Relaxed structures from a DFT study of O on N's site next to a vacancy of N in AlN (P63mc)

They can include metastable forms, forms that only their symmetry keeps from distorting, and reference structures, such as a clean host or a free molecule. Many lattices were held, and may come from another functional. Learned potentials proposed many of the starting structures, and made any amorphous part.

A supercell with the defect (80 Al, 78 N and 1 O atoms, charge +1, net moment 1 μB), relaxed in HSE06:
159
Lattice="-12.4285 0 0 6.2142 -5.3817 9.9579 -1.5536 13.4542 0" pbc="T T T"
Al -9.32 1.804 0
Al -6.226 1.796 0.002
Al -10.864 4.491 0.001
Al -7.763 4.486 0.001
Al -4.654 4.468 0.005
Al -1.555 4.478 0.004
Al -3.105 7.171 0.002
Al -7.77 9.862 0.001
Al -4.663 9.853 0
Al -1.565 9.876 0.005
Al -12.441 12.56 0.003
Al -6.223 12.553 0.002
Al -3.138 1.739 0.055
Al -3.172 12.556 0.054
N -0.029 1.778 1.833
N -10.88 -0.896 1.896
N -7.776 -0.894 1.897
N -4.661 -0.895 1.903
N -1.558 -0.915 1.936
N -9.335 1.794 1.895
N -6.223 1.792 1.902
N -3.126 1.798 1.936
N -10.88 4.479 1.897
N -7.77 4.482 1.901
N -4.661 4.48 1.903
N -1.554 4.481 1.897
N -9.324 7.173 1.902
N -6.213 7.167 1.9
N -3.104 7.172 1.901
N 0.001 7.174 1.9
N -10.875 9.867 1.901
N -7.766 9.865 1.913
N -4.657 9.863 1.901
N -1.55 9.866 1.903
Al -10.892 0.897 2.474
Al -7.779 0.9 2.487
Al -4.679 0.896 2.506
Al -1.567 0.89 2.485
Al -9.324 3.588 2.49
Al -6.217 3.588 2.493
Al -3.11 3.595 2.502
Al -0.007 3.576 2.474
Al -10.877 6.276 2.491
Al -7.77 6.275 2.488
Al -4.657 6.274 2.488
Al -1.551 6.276 2.49
Al -9.328 8.965 2.478
Al -6.203 8.958 2.47
Al -3.101 8.966 2.489
Al 0.002 8.967 2.49
Al -10.88 11.66 2.487
Al -7.774 11.672 2.47
Al -4.671 11.651 2.502
Al -1.548 11.653 2.501
N -9.32 -1.797 4.391
N -6.212 -1.78 4.381
N -3.108 -1.794 4.397
N 0.007 -1.795 4.397
N -7.773 0.9 4.388
N -4.666 0.901 4.4
N -1.552 0.9 4.386
N 1.546 0.898 4.378
N -9.322 3.59 4.39
N -6.217 3.591 4.394
N -3.106 3.593 4.397
N 0.001 3.581 4.378
N -7.771 6.283 4.393
N -4.658 6.278 4.391
N -1.549 6.277 4.391
N 1.56 6.283 4.396
N -9.307 8.977 4.396
N -6.199 8.965 4.381
N -3.097 8.968 4.391
N 0.013 8.97 4.396
Al -7.744 9.879 4.846
Al -7.774 -0.89 4.966
Al -4.653 -0.888 4.973
Al -1.547 -0.894 4.975
Al 1.557 -0.895 4.981
Al -9.328 1.796 4.974
Al -6.22 1.799 4.982
Al -3.105 1.798 4.977
Al -0.001 1.793 4.983
Al -7.771 4.488 4.982
Al -4.661 4.484 4.982
Al -1.549 4.483 4.98
Al 1.552 4.483 4.975
Al -9.319 7.181 4.981
Al -6.212 7.166 4.965
Al -3.102 7.173 4.977
Al 0.001 7.174 4.98
Al -4.644 9.868 4.969
Al -1.544 9.866 4.98
Al 1.562 9.867 4.981
O -6.127 -3.537 6.747
N -3.104 -3.582 6.871
N 0.015 -3.588 6.88
N 3.154 -3.599 6.899
N -7.76 -0.911 6.87
N -4.656 -0.902 6.874
N -1.545 -0.895 6.876
N 1.571 -0.904 6.885
N -6.217 1.795 6.883
N -3.104 1.794 6.879
N 0.007 1.793 6.882
N 3.108 1.792 6.876
N -7.772 4.5 6.887
N -4.664 4.487 6.882
N -1.549 4.484 6.881
N 1.558 4.493 6.878
N -9.309 7.222 6.901
N -6.225 7.187 6.87
N -3.108 7.177 6.88
N 0.003 7.177 6.881
Al -3.092 -1.785 7.467
Al 0.008 -1.792 7.468
Al 3.117 -1.804 7.484
Al -6.206 -1.737 7.465
Al -7.77 0.9 7.466
Al -4.657 0.907 7.467
Al -1.55 0.9 7.469
Al 1.558 0.893 7.472
Al -6.219 3.592 7.471
Al -3.106 3.589 7.468
Al 0.004 3.589 7.471
Al 3.107 3.588 7.468
Al -7.774 6.29 7.483
Al -4.66 6.277 7.466
Al -1.553 6.277 7.47
Al 1.554 6.286 7.468
Al -6.159 8.948 7.461
Al -3.094 8.97 7.466
Al 0.011 8.965 7.469
Al 3.16 9.002 7.511
N -4.661 -4.48 9.338
N -6.208 -1.791 9.341
N -1.562 -4.483 9.364
N 1.536 -4.492 9.364
N -3.105 -1.79 9.364
N 0.003 -1.796 9.369
N 3.126 -1.847 9.384
N -4.663 0.899 9.366
N -1.554 0.895 9.369
N 1.561 0.882 9.371
N 4.659 0.885 9.365
N -6.226 3.597 9.371
N -3.111 3.589 9.372
N -0.002 3.58 9.374
N 3.106 3.585 9.369
N -7.807 6.318 9.384
N -4.678 6.283 9.365
N -1.562 6.276 9.374
N 1.537 6.265 9.365
Al -6.237 -3.597 9.874
Al -6.219 1.796 9.957
Al -3.107 1.794 9.956
Al 0.003 1.782 9.956
Al -4.667 4.486 9.956
Al -3.118 7.176 9.953
